Relaxed structures: YInS3

In YInS3, a fraction x of the Y atoms was replaced by La. Every composition used one cell of 20 atoms with 4 of these sites, and the atoms and the lattice relaxed.

YInS3 (Pnma), relaxed in mBEEF (VASP):
{"group": "Pnma", "cell": {"a": 7.027, "b": 9.807, "c": 6.494}, "sites": [["In", "4a", 0, 0, 0], ["S", "4c", 0.0563, 0.75, 0.1536], ["S", "8d", 0.182, 0.5759, 0.6837], ["Y", "4c", 0.0996, 0.25, 0.4565]]}

YInS3 (Pnma), relaxed in r2SCAN+SOC (our DFT code):
{"group": "Pnma", "cell": {"a": 7.061, "b": 9.67, "c": 6.479}, "sites": [["In", "4a", 0, 0, 0], ["S", "4c", 0.0557, 0.75, 0.1548], ["S", "8d", 0.1798, 0.5737, 0.6786], ["Y", "4c", 0.1026, 0.25, 0.4567]]}

YInS3 (Pnma), relaxed in LDA (CP2K):
{"group": "Pnma", "cell": {"a": 7.019, "b": 9.314, "c": 6.363}, "sites": [["In", "4a", 0, 0, 0], ["S", "4c", 0.0598, 0.75, 0.1627], ["S", "8d", 0.1753, 0.5719, 0.6701], ["Y", "4c", 0.1094, 0.25, 0.455]]}

LaY3In4S12 (Pm), relaxed in PBEsol (our DFT code):
{"group": "Pm", "cell": {"a": 6.459, "b": 9.433, "c": 7.133, "beta": 90.24}, "sites": [["In", "2c", 0.0028, 0.2471, 0.9975], ["In", "2c", 0.5008, 0.2473, 0.4953], ["La", "1b", 0.4542, 0.5, 0.1085], ["S", "1a", 0.1615, 0, 0.0615], ["S", "1a", 0.3412, 0, 0.5567], ["S", "1b", 0.6602, 0.5, 0.4571], ["S", "1b", 0.8594, 0.5, 0.9439], ["S", "2c", 0.1629, 0.3134, 0.3299], ["S", "2c", 0.3244, 0.3166, 0.8131], ["S", "2c", 0.6737, 0.1786, 0.1745], ["S", "2c", 0.8228, 0.1753, 0.6791], ["Y", "1a", 0.5423, 0, 0.8907], ["Y", "1a", 0.9578, 0, 0.3953], ["Y", "1b", 0.0488, 0.5, 0.6075]]}

LaY3In4S12 (Pm), relaxed in r2SCAN+SOC (our DFT code):
{"group": "Pm", "cell": {"a": 6.525, "b": 9.641, "c": 7.142, "beta": 90.2}, "sites": [["In", "2c", 0.0024, 0.2469, 0.9978], ["In", "2c", 0.5002, 0.2473, 0.4966], ["La", "1b", 0.459, 0.5, 0.1028], ["S", "1a", 0.1559, 0, 0.0586], ["S", "1a", 0.3456, 0, 0.5547], ["S", "1b", 0.6551, 0.5, 0.4601], ["S", "1b", 0.8663, 0.5, 0.9459], ["S", "2c", 0.1694, 0.3152, 0.3267], ["S", "2c", 0.3179, 0.3175, 0.8105], ["S", "2c", 0.6781, 0.1779, 0.1771], ["S", "2c", 0.8174, 0.1741, 0.6815], ["Y", "1a", 0.541, 0, 0.8954], ["Y", "1a", 0.9595, 0, 0.4], ["Y", "1b", 0.0467, 0.5, 0.602]]}

LaYIn2S6 (Pmn21), relaxed in PBEsol (our DFT code):
{"group": "Pmn2_1", "cell": {"a": 9.46, "b": 7.19, "c": 6.503}, "sites": [["In", "4b", 0.2496, 0.7524, 0.0034], ["La", "2a", 0, 0.1456, 0.9553], ["S", "2a", 0, 0.3047, 0.3603], ["S", "2a", 0, 0.7974, 0.1625], ["S", "4b", 0.1808, 0.44, 0.8189], ["S", "4b", 0.1859, 0.9191, 0.6655], ["Y", "2a", 0, 0.6414, 0.5463]]}

LaYIn2S6 (Pmn21), relaxed in mBEEF (VASP):
{"group": "Pmn2_1", "cell": {"a": 9.757, "b": 7.158, "c": 6.605}, "sites": [["In", "4b", 0.2497, 0.7505, 0.0027], ["La", "2a", 0, 0.1528, 0.9605], ["S", "2a", 0, 0.3039, 0.3655], ["S", "2a", 0, 0.7943, 0.1553], ["S", "4b", 0.1773, 0.4431, 0.8081], ["S", "4b", 0.183, 0.924, 0.6761], ["Y", "2a", 0, 0.6492, 0.545]]}

LaYIn2S6 (Pmn21), relaxed in r2SCAN+SOC (our DFT code):
{"group": "Pmn2_1", "cell": {"a": 9.646, "b": 7.206, "c": 6.578}, "sites": [["In", "4b", 0.2494, 0.7512, 0.0025], ["La", "2a", 0, 0.1507, 0.9602], ["S", "2a", 0, 0.3033, 0.3662], ["S", "2a", 0, 0.7936, 0.1567], ["S", "4b", 0.1799, 0.4422, 0.813], ["S", "4b", 0.1852, 0.9221, 0.6707], ["Y", "2a", 0, 0.6465, 0.5446]]}

LaYIn2S6 (Pmn21), relaxed in LDA (CP2K):
{"group": "Pmn2_1", "cell": {"a": 9.359, "b": 7.164, "c": 6.45}, "sites": [["In", "4b", 0.2494, 0.7529, 0.0038], ["La", "2a", 0, 0.1455, 0.9548], ["S", "2a", 0, 0.306, 0.3601], ["S", "2a", 0, 0.7983, 0.1655], ["S", "4b", 0.1817, 0.4403, 0.82], ["S", "4b", 0.1863, 0.9173, 0.6628], ["Y", "2a", 0, 0.64, 0.5466]]}

La3YIn4S12 (Pm), relaxed in PBEsol (our DFT code):
{"group": "Pm", "cell": {"a": 6.531, "b": 9.445, "c": 7.273, "beta": 90.38}, "sites": [["In", "2c", 0.5035, 0.2537, 0.5027], ["In", "2c", 0.9995, 0.2529, 0.0056], ["La", "1a", 0.5444, 0, 0.8894], ["La", "1a", 0.9528, 0, 0.3954], ["La", "1b", 0.4575, 0.5, 0.1073], ["S", "1a", 0.1413, 0, 0.044], ["S", "1a", 0.3628, 0, 0.5352], ["S", "1b", 0.6623, 0.5, 0.4544], ["S", "1b", 0.8572, 0.5, 0.9401], ["S", "2c", 0.1689, 0.316, 0.3303], ["S", "2c", 0.319, 0.3172, 0.8141], ["S", "2c", 0.6679, 0.1918, 0.1784], ["S", "2c", 0.8295, 0.1897, 0.6824], ["Y", "1b", 0.0451, 0.5, 0.6073]]}

La3YIn4S12 (Pm), relaxed in r2SCAN+SOC (our DFT code):
{"group": "Pm", "cell": {"a": 6.615, "b": 9.629, "c": 7.287, "beta": 90.33}, "sites": [["In", "2c", 0.5028, 0.2536, 0.5023], ["In", "2c", 0.9994, 0.2527, 0.0038], ["La", "1a", 0.5402, 0, 0.8953], ["La", "1a", 0.9577, 0, 0.4008], ["La", "1b", 0.4625, 0.5, 0.1026], ["S", "1a", 0.134, 0, 0.041], ["S", "1a", 0.3685, 0, 0.5338], ["S", "1b", 0.6564, 0.5, 0.4585], ["S", "1b", 0.8644, 0.5, 0.943], ["S", "2c", 0.1741, 0.317, 0.3277], ["S", "2c", 0.314, 0.3176, 0.812], ["S", "2c", 0.6741, 0.1918, 0.1806], ["S", "2c", 0.8222, 0.1883, 0.6847], ["Y", "1b", 0.0431, 0.5, 0.6025]]}

LaInS3 (Pnma), relaxed in PBEsol (our DFT code) (doubtful: two programs disagree under PBEsol):
{"group": "Pnma", "cell": {"a": 7.335, "b": 9.467, "c": 6.568}, "sites": [["In", "4a", 0, 0, 0], ["La", "4c", 0.1074, 0.25, 0.4551], ["S", "4c", 0.0417, 0.75, 0.141], ["S", "8d", 0.1797, 0.5598, 0.6722]]}

LaInS3 (Pnma), relaxed in mBEEF (VASP):
{"group": "Pnma", "cell": {"a": 7.279, "b": 9.728, "c": 6.711}, "sites": [["In", "4a", 0, 0, 0], ["La", "4c", 0.0991, 0.25, 0.4607], ["S", "4c", 0.0402, 0.75, 0.1346], ["S", "8d", 0.1831, 0.5634, 0.6844]]}

LaInS3 (Pnma), relaxed in r2SCAN+SOC (our DFT code):
{"group": "Pnma", "cell": {"a": 7.353, "b": 9.639, "c": 6.661}, "sites": [["In", "4a", 0, 0, 0], ["La", "4c", 0.1021, 0.25, 0.4599], ["S", "4c", 0.0388, 0.75, 0.134], ["S", "8d", 0.1818, 0.5603, 0.6782]]}

LaInS3 (Pnma), relaxed in LDA (CP2K):
{"group": "Pnma", "cell": {"a": 7.317, "b": 9.403, "c": 6.518}, "sites": [["In", "4a", 0, 0, 0], ["La", "4c", 0.1072, 0.25, 0.455], ["S", "4c", 0.0415, 0.75, 0.1406], ["S", "8d", 0.1792, 0.5587, 0.6707]]}
